Relaxed structures from a DFT study of atomic Br adsorbed on bare W(110)

They can include metastable forms and reference structures, such as a clean host or a free molecule. Learned potentials proposed many of the starting structures, and made any amorphous part.

A slab (BrW64), relaxed in r2SCAN+rVV10 with the first 32 atoms held:
65
Lattice="10.9511 0 0 -3.6504 10.3248 0 0 0 24" pbc="T T F"
W 0.913 1.291 5
W 3.65 1.291 5
W 6.388 1.291 5
W 9.126 1.291 5
W 0 3.872 5
W 2.738 3.872 5
W 5.476 3.872 5
W 8.213 3.872 5
W -0.913 6.453 5
W 1.825 6.453 5
W 4.563 6.453 5
W 7.301 6.453 5
W -1.825 9.034 5
W 0.913 9.034 5
W 3.65 9.034 5
W 6.388 9.034 5
W 0 0 7.235
W 2.738 0 7.235
W 5.476 0 7.235
W 8.213 0 7.235
W -0.913 2.581 7.235
W 1.825 2.581 7.235
W 4.563 2.581 7.235
W 7.301 2.581 7.235
W -1.825 5.162 7.235
W 0.913 5.162 7.235
W 3.65 5.162 7.235
W 6.388 5.162 7.235
W -2.738 7.744 7.235
W 0 7.744 7.235
W 2.738 7.744 7.235
W 5.476 7.744 7.235
W 0.912 1.291 9.48
W 3.65 1.278 9.467
W 6.385 1.292 9.481
W 9.124 1.292 9.477
W 0.002 3.874 9.471
W 2.744 3.869 9.489
W 5.475 3.873 9.492
W 8.212 3.876 9.481
W 4.568 6.448 9.489
W -0.91 6.453 9.476
W 1.829 6.45 9.476
W 7.313 6.458 9.467
W -1.824 9.034 9.48
W 0.914 9.032 9.476
W 3.649 9.032 9.471
W 6.388 9.035 9.48
W 2.742 0.001 11.636
W 5.481 0.007 11.64
W 7.348 2.549 11.644
W -0.909 2.583 11.643
W 1.812 2.577 11.63
W 0.913 5.155 11.641
W 9.122 5.155 11.64
W 0.004 7.742 11.637
W 2.745 7.747 11.641
W 8.214 7.739 11.636
W 5.476 7.758 11.63
W -3.643 10.32 11.644
W 4.564 10.321 11.643
W 4.574 2.547 11.669
W 3.598 5.2 11.672
W 6.424 5.163 11.669
Br 4.936 4.254 13.74

A slab (BrW64), relaxed in rev-vdW-DF2 with the first 32 atoms held:
65
Lattice="10.9873 0 0 -3.6624 10.3589 0 0 0 24.0792" pbc="T T F"
W 0.916 1.295 5.016
W 3.662 1.295 5.016
W 6.409 1.295 5.016
W 9.156 1.295 5.016
W 0 3.885 5.016
W 2.747 3.885 5.016
W 5.494 3.885 5.016
W 8.24 3.885 5.016
W -0.916 6.474 5.016
W 1.831 6.474 5.016
W 4.578 6.474 5.016
W 7.325 6.474 5.016
W -1.831 9.064 5.016
W 0.916 9.064 5.016
W 3.662 9.064 5.016
W 6.409 9.064 5.016
W 0 0 7.259
W 2.747 0 7.259
W 5.494 0 7.259
W 8.24 0 7.259
W -0.916 2.59 7.259
W 1.831 2.59 7.259
W 4.578 2.59 7.259
W 7.325 2.59 7.259
W -1.831 5.179 7.259
W 0.916 5.179 7.259
W 3.662 5.179 7.259
W 6.409 5.179 7.259
W -2.747 7.77 7.259
W 0 7.77 7.259
W 2.747 7.77 7.259
W 5.494 7.77 7.259
W 0.915 1.296 9.507
W 3.662 1.283 9.494
W 6.405 1.296 9.507
W 9.155 1.296 9.504
W 0.001 3.887 9.498
W 2.754 3.882 9.515
W 5.492 3.886 9.518
W 8.238 3.889 9.507
W -0.913 6.474 9.503
W 1.835 6.472 9.503
W 4.583 6.469 9.515
W 7.337 6.479 9.494
W -1.831 9.064 9.508
W 0.917 9.062 9.503
W 3.661 9.063 9.498
W 6.409 9.065 9.507
W 2.75 0 11.668
W 5.498 0.008 11.671
W -0.911 2.592 11.675
W 1.818 2.583 11.661
W 4.592 2.558 11.698
W 7.373 2.557 11.67
W 0.915 5.171 11.673
W 3.603 5.222 11.701
W 6.444 5.177 11.698
W 9.151 5.173 11.671
W -2.745 7.767 11.668
W 0.004 7.767 11.668
W 2.755 7.774 11.673
W 5.496 7.784 11.661
W -3.657 10.355 11.676
W 4.578 10.354 11.675
Br 4.924 4.288 13.787

A slab (BrW64), relaxed in vdW-DF2 with the first 32 atoms held:
65
Lattice="11.2424 0 0 -3.7475 10.5994 0 0 0 24.6384" pbc="T T F"
W 0.937 1.325 5.133
W 3.747 1.325 5.133
W 6.558 1.325 5.133
W 9.369 1.325 5.133
W 0 3.975 5.133
W 2.811 3.975 5.133
W 5.622 3.975 5.133
W 8.431 3.975 5.133
W -0.937 6.625 5.133
W 1.873 6.625 5.133
W 4.684 6.625 5.133
W 7.495 6.625 5.133
W -1.874 9.274 5.133
W 0.937 9.274 5.133
W 3.747 9.274 5.133
W 6.558 9.274 5.133
W 0 0 7.427
W 2.811 0 7.427
W 5.622 0 7.427
W 8.431 0 7.427
W -0.937 2.65 7.427
W 1.873 2.65 7.427
W 4.684 2.65 7.427
W 7.495 2.65 7.427
W -1.874 5.299 7.427
W 0.937 5.299 7.427
W 3.747 5.299 7.427
W 6.558 5.299 7.427
W -2.811 7.95 7.427
W 0 7.95 7.427
W 2.811 7.95 7.427
W 5.622 7.95 7.427
W 0.937 1.325 9.731
W 3.749 1.315 9.723
W 6.554 1.326 9.73
W 9.368 1.326 9.727
W 0.001 3.977 9.722
W 2.817 3.974 9.741
W 5.619 3.977 9.748
W 8.43 3.979 9.73
W -0.934 6.625 9.727
W 1.878 6.622 9.726
W 4.687 6.619 9.741
W 7.505 6.627 9.722
W -1.874 9.275 9.733
W 0.938 9.272 9.727
W 3.746 9.273 9.722
W 6.558 9.275 9.731
W 5.624 0.008 11.946
W 1.856 2.637 11.933
W 7.544 2.616 11.942
W -0.934 2.653 11.95
W 0.937 5.29 11.947
W 9.363 5.295 11.946
W 0.006 7.946 11.944
W -2.807 7.952 11.946
W 2.82 7.954 11.947
W 5.628 7.971 11.933
W -0.937 10.596 11.946
W 4.7 2.608 11.975
W 3.679 5.348 11.98
W 6.602 5.299 11.975
W -3.741 10.595 11.954
W 4.683 10.596 11.95
Br 4.992 4.421 14.191

A slab (BrW64), relaxed in RPBE with the first 32 atoms held:
65
Lattice="11.0749 0 0 -3.6916 10.4415 0 0 0 24.2712" pbc="T T F"
W 0.923 1.306 5.057
W 3.691 1.306 5.057
W 6.46 1.306 5.057
W 9.229 1.306 5.057
W 0 3.916 5.057
W 2.769 3.916 5.057
W 5.538 3.916 5.057
W 8.306 3.916 5.057
W -0.923 6.526 5.057
W 1.846 6.526 5.057
W 4.615 6.526 5.057
W 7.383 6.526 5.057
W -1.846 9.136 5.057
W 0.923 9.136 5.057
W 3.691 9.136 5.057
W 6.46 9.136 5.057
W 0 0 7.317
W 2.769 0 7.317
W 5.538 0 7.317
W 8.306 0 7.317
W -0.923 2.61 7.317
W 1.846 2.61 7.317
W 4.615 2.61 7.317
W 7.384 2.61 7.317
W -1.846 5.22 7.317
W 0.923 5.22 7.317
W 3.691 5.22 7.317
W 6.46 5.22 7.317
W -2.769 7.831 7.317
W 0 7.831 7.317
W 2.769 7.831 7.317
W 5.538 7.831 7.317
W 0.922 1.305 9.585
W 3.692 1.294 9.574
W 6.456 1.307 9.586
W 9.227 1.307 9.582
W 0.001 3.918 9.577
W 2.775 3.913 9.594
W 5.536 3.917 9.599
W 8.304 3.92 9.586
W -0.92 6.526 9.582
W 1.851 6.523 9.583
W 4.619 6.521 9.594
W 7.394 6.53 9.574
W -1.845 9.136 9.586
W 0.924 9.134 9.582
W 3.69 9.135 9.577
W 6.46 9.137 9.585
W 2.772 0 11.76
W 5.542 0.008 11.763
W -0.919 2.613 11.766
W 1.832 2.604 11.753
W 4.627 2.579 11.794
W 7.429 2.579 11.764
W 0.923 5.213 11.765
W 6.495 5.22 11.794
W 9.223 5.214 11.763
W 3.636 5.261 11.799
W -2.768 7.828 11.76
W 0.003 7.829 11.76
W 2.777 7.834 11.764
W 5.539 7.847 11.753
W -3.686 10.437 11.768
W 4.614 10.438 11.766
Br 4.958 4.326 13.917
